Relaxed structures from a DFT study of CH3NCH adsorbed on Al/Co-terminated CoAl(110)

They can include metastable forms and reference structures, such as a clean host or a free molecule. Learned potentials proposed many of the starting structures, and made any amorphous part.

A slab (Al32C2Co32H4N), relaxed in rev-vdW-DF2 with the first 32 atoms held:
71
Lattice="9.8332 0 0 -3.2777 9.2708 0 0 0 22.5" pbc="T T F"
Al 0 0 6
Co 2.458 0 6
Al 4.917 0 6
Co 7.375 0 6
Co -0.819 2.318 6
Al 1.639 2.318 6
Co 4.097 2.318 6
Al 6.555 2.318 6
Al -1.639 4.635 6
Co 0.819 4.635 6
Al 3.278 4.635 6
Co 5.736 4.635 6
Co -2.458 6.953 6
Al 0 6.953 6
Co 2.458 6.953 6
Al 4.917 6.953 6
Co 0.819 1.159 8.007
Al 3.278 1.159 8.007
Co 5.736 1.159 8.007
Al 8.194 1.159 8.007
Al 0 3.477 8.007
Co 2.458 3.477 8.007
Al 4.917 3.477 8.007
Co 7.375 3.477 8.007
Co -0.819 5.794 8.007
Al 1.639 5.794 8.007
Co 4.097 5.794 8.007
Al 6.555 5.794 8.007
Al -1.639 8.112 8.007
Co 0.819 8.112 8.007
Al 3.278 8.112 8.007
Co 5.736 8.112 8.007
Co 2.456 0.004 9.993
Al 4.922 0.004 9.991
Co -0.81 2.318 10.001
Al 1.633 2.306 9.998
Co 4.095 2.317 9.99
Al 6.568 2.313 10.016
Al -1.634 4.634 10.004
Co 0.837 4.639 10.024
Al 3.275 4.638 10.02
Co 5.724 4.645 10.021
Co 2.453 6.935 10.03
Al 4.912 6.942 10.047
Al -0.011 6.957 10.019
Co 7.366 6.951 10.001
Al -3.274 9.267 10.018
Co 4.112 9.268 9.985
Co 5.745 1.127 11.928
Co 0.839 1.159 11.939
Co 7.426 3.486 11.937
Co -0.846 5.771 11.931
Co 0.833 8.165 11.91
Co 2.529 3.459 11.981
Al 3.298 8.12 12.049
Co 5.753 8.12 11.953
Al 3.296 1.165 12.146
Al 8.205 1.169 12.132
Al 5.012 3.403 12.089
Co 4.095 5.665 12.066
Al -1.616 8.102 12.13
Al 0.05 3.486 12.151
Al 6.553 5.788 12.151
Al 1.534 5.88 12.227
C 3.271 4.351 13.481
N 2.844 5.653 13.658
H 3.8 3.929 14.359
H 2.89 7.419 14.803
C 3.097 6.346 14.926
H 4.144 6.212 15.24
H 2.422 5.947 15.7

A slab (Al32C2Co32H4N), relaxed in rev-vdW-DF2 with the first 32 atoms held:
71
Lattice="9.8332 0 0 -3.2777 9.2708 0 0 0 22.5" pbc="T T F"
Al 0 0 6
Co 2.458 0 6
Al 4.917 0 6
Co 7.375 0 6
Co -0.819 2.318 6
Al 1.639 2.318 6
Co 4.097 2.318 6
Al 6.555 2.318 6
Al -1.639 4.635 6
Co 0.819 4.635 6
Al 3.278 4.635 6
Co 5.736 4.635 6
Co -2.458 6.953 6
Al 0 6.953 6
Co 2.458 6.953 6
Al 4.917 6.953 6
Co 0.819 1.159 8.007
Al 3.278 1.159 8.007
Co 5.736 1.159 8.007
Al 8.194 1.159 8.007
Al 0 3.477 8.007
Co 2.458 3.477 8.007
Al 4.917 3.477 8.007
Co 7.375 3.477 8.007
Co -0.819 5.794 8.007
Al 1.639 5.794 8.007
Co 4.097 5.794 8.007
Al 6.555 5.794 8.007
Al -1.639 8.112 8.007
Co 0.819 8.112 8.007
Al 3.278 8.112 8.007
Co 5.736 8.112 8.007
Al 4.912 0.003 10.018
Co 7.372 0.009 10.001
Al 9.83 0.004 10.004
Co -0.822 2.336 10.024
Al 1.646 2.309 10.019
Co 4.102 2.317 9.993
Al 6.547 2.308 9.998
Al -1.635 4.634 10.02
Co 0.804 4.624 10.029
Al 3.28 4.642 9.991
Co 5.736 4.633 9.99
Co -2.446 6.945 10.021
Al -0.009 6.945 10.046
Co 2.45 6.966 9.985
Al 4.908 6.964 10.016
Co -0.818 9.262 10.001
Co 0.806 1.127 11.931
Co 5.729 1.178 11.939
Co 2.503 3.508 11.91
Co 4.064 5.792 11.929
Co 5.727 8.164 11.937
Co 7.335 3.539 11.982
Al 1.64 5.817 12.049
Co 0.821 8.131 11.953
Al 3.26 1.178 12.13
Al 4.916 3.496 12.146
Co -0.94 5.751 12.065
Al 6.454 5.861 12.09
Al 3.284 8.126 12.132
Al 8.186 1.21 12.151
Al 0.115 3.406 12.226
Al -1.644 8.109 12.151
C 7.929 4.537 13.48
N -0.536 4.567 13.657
H 7.353 4.892 14.358
H 1.113 5.201 14.805
C 0.032 5.033 14.927
H -0.446 5.972 15.247
H -0.114 4.259 15.697

A slab (Al32C2Co32H4N), relaxed in rev-vdW-DF2 with the first 32 atoms held:
71
Lattice="9.8332 0 0 -3.2777 9.2708 0 0 0 22.5" pbc="T T F"
Al 0 0 6
Co 2.458 0 6
Al 4.917 0 6
Co 7.375 0 6
Co -0.819 2.318 6
Al 1.639 2.318 6
Co 4.097 2.318 6
Al 6.555 2.318 6
Al -1.639 4.635 6
Co 0.819 4.635 6
Al 3.278 4.635 6
Co 5.736 4.635 6
Co -2.458 6.953 6
Al 0 6.953 6
Co 2.458 6.953 6
Al 4.917 6.953 6
Co 0.819 1.159 8.007
Al 3.278 1.159 8.007
Co 5.736 1.159 8.007
Al 8.194 1.159 8.007
Al 0 3.477 8.007
Co 2.458 3.477 8.007
Al 4.917 3.477 8.007
Co 7.375 3.477 8.007
Co -0.819 5.794 8.007
Al 1.639 5.794 8.007
Co 4.097 5.794 8.007
Al 6.555 5.794 8.007
Al -1.639 8.112 8.007
Co 0.819 8.112 8.007
Al 3.278 8.112 8.007
Co 5.736 8.112 8.007
Al 4.923 0.007 10.035
Co 7.374 0.003 9.998
Al 9.829 0.002 10.014
Co -0.819 2.318 10
Al 1.638 2.316 10.008
Co 4.102 2.317 9.992
Al 6.558 2.319 10.014
Co 0.802 4.636 10.002
Al 3.28 4.634 10.016
Co 5.738 4.635 9.997
Al 8.19 4.627 10.028
Co -2.446 6.943 9.999
Al 0.005 6.955 10.033
Co 2.445 6.97 10.01
Al 4.918 6.954 10.011
Co -0.809 9.259 10.004
Co 0.842 1.159 11.935
Co 5.761 1.179 11.948
Co 2.464 3.447 11.934
Co 7.371 3.458 11.948
Co 4.12 5.801 11.938
Co 5.735 8.098 11.934
Co -0.758 5.829 12.038
Co 0.842 8.064 12.046
Al 8.22 1.149 12.143
Al 3.293 1.154 12.091
Al 0.002 3.47 12.147
Al 4.915 3.485 12.14
Al 1.698 5.732 12.081
Al 6.573 5.788 12.122
Al -1.686 8.127 12.092
Al 3.293 8.116 12.133
C -0.553 6.594 13.743
N 0.167 7.698 13.822
H -0.945 6.188 14.697
H 3.371 0.141 15.037
C 0.458 8.372 15.081
H 1.548 8.408 15.232
H -0.022 7.848 15.922

A slab (Al32C2Co32H4N), relaxed in rev-vdW-DF2 with the first 32 atoms held:
71
Lattice="9.8332 0 0 -3.2777 9.2708 0 0 0 22.5" pbc="T T F"
Al 0 0 6
Co 2.458 0 6
Al 4.917 0 6
Co 7.375 0 6
Co -0.819 2.318 6
Al 1.639 2.318 6
Co 4.097 2.318 6
Al 6.555 2.318 6
Al -1.639 4.635 6
Co 0.819 4.635 6
Al 3.278 4.635 6
Co 5.736 4.635 6
Co -2.458 6.953 6
Al 0 6.953 6
Co 2.458 6.953 6
Al 4.917 6.953 6
Co 0.819 1.159 8.007
Al 3.278 1.159 8.007
Co 5.736 1.159 8.007
Al 8.194 1.159 8.007
Al 0 3.477 8.007
Co 2.458 3.477 8.007
Al 4.917 3.477 8.007
Co 7.375 3.477 8.007
Co -0.819 5.794 8.007
Al 1.639 5.794 8.007
Co 4.097 5.794 8.007
Al 6.555 5.794 8.007
Al -1.639 8.112 8.007
Co 0.819 8.112 8.007
Al 3.278 8.112 8.007
Co 5.736 8.112 8.007
Al 0.001 0 10.01
Co 7.366 0.013 9.998
Al 1.636 2.32 10.015
Co 4.114 2.314 9.999
Al 6.561 2.325 10.031
Co 9.012 2.317 9.999
Co 0.816 4.636 9.996
Al 3.278 4.637 10.01
Co 5.736 4.634 9.999
Al 8.192 4.633 10.015
Co -2.457 6.95 9.996
Al -0.006 6.944 10.035
Co 2.442 6.963 10.004
Al 4.92 6.951 10.015
Co -0.805 9.257 10.005
Al 1.637 9.269 10.034
Co 0.81 1.146 11.937
Co 2.46 3.497 11.934
Co 7.384 3.491 11.95
Co -0.838 5.77 11.949
Co 4.085 5.785 11.937
Co 5.751 8.122 11.934
Co 5.693 1.105 12.049
Al 3.232 1.213 12.075
Al 8.187 1.163 12.135
Al 0.009 3.463 12.142
Al 4.921 3.474 12.139
Al 1.632 5.792 12.112
Al 6.537 5.799 12.143
Al -1.641 8.105 12.118
Co 0.829 8.136 12.053
Al 3.34 8.09 12.076
C 5.29 0.467 13.774
N 1.26 8.663 13.86
H 5.627 0.919 14.728
C 0.862 8.06 15.124
H 1.228 7.022 15.169
H -0.237 8.028 15.187
H 1.268 8.634 15.972

A slab (Al32C2Co32H4N), relaxed in rev-vdW-DF2 with the first 32 atoms held:
71
Lattice="9.8332 0 0 -3.2777 9.2708 0 0 0 22.5" pbc="T T F"
Al 0 0 6
Co 2.458 0 6
Al 4.917 0 6
Co 7.375 0 6
Co -0.819 2.318 6
Al 1.639 2.318 6
Co 4.097 2.318 6
Al 6.555 2.318 6
Al -1.639 4.635 6
Co 0.819 4.635 6
Al 3.278 4.635 6
Co 5.736 4.635 6
Co -2.458 6.953 6
Al 0 6.953 6
Co 2.458 6.953 6
Al 4.917 6.953 6
Co 0.819 1.159 8.007
Al 3.278 1.159 8.007
Co 5.736 1.159 8.007
Al 8.194 1.159 8.007
Al 0 3.477 8.007
Co 2.458 3.477 8.007
Al 4.917 3.477 8.007
Co 7.375 3.477 8.007
Co -0.819 5.794 8.007
Al 1.639 5.794 8.007
Co 4.097 5.794 8.007
Al 6.555 5.794 8.007
Al -1.639 8.112 8.007
Co 0.819 8.112 8.007
Al 3.278 8.112 8.007
Co 5.736 8.112 8.007
Al -0.002 0.013 10.014
Co 2.457 0.001 9.999
Al 1.626 2.315 10.015
Co 4.085 2.301 9.979
Al 6.55 2.314 10.027
Co 8.981 2.341 10.028
Al -1.637 4.641 10.027
Co 0.821 4.636 10.002
Al 3.278 4.627 10.025
Co 5.738 4.634 9.999
Co 2.493 6.928 10.027
Co -2.446 6.97 9.979
Al 0.016 6.96 10.007
Al 4.924 6.956 10.025
Al 1.638 9.253 10.007
Co 4.097 9.269 10.002
Co 5.713 1.104 11.924
Co 0.806 1.168 11.947
Co 2.427 3.447 11.94
Co -0.776 5.834 11.924
Co 0.834 8.102 11.943
Co 5.754 8.151 11.94
Al 4.862 3.38 12.023
Co 7.331 3.509 12.014
Co 4.166 5.746 12.037
Al 6.628 5.878 12.021
Al 8.177 1.168 12.135
Al -0.015 3.49 12.137
Al 1.66 5.787 12.144
Al 3.291 8.095 12.144
Al 3.261 1.132 12.161
Al -1.619 8.136 12.161
C 5.13 5.066 13.504
N 6.252 4.269 13.551
H 4.743 5.339 14.499
H 6.872 2.799 14.925
C 6.795 3.894 14.866
H 7.803 4.321 14.974
H 6.143 4.266 15.672
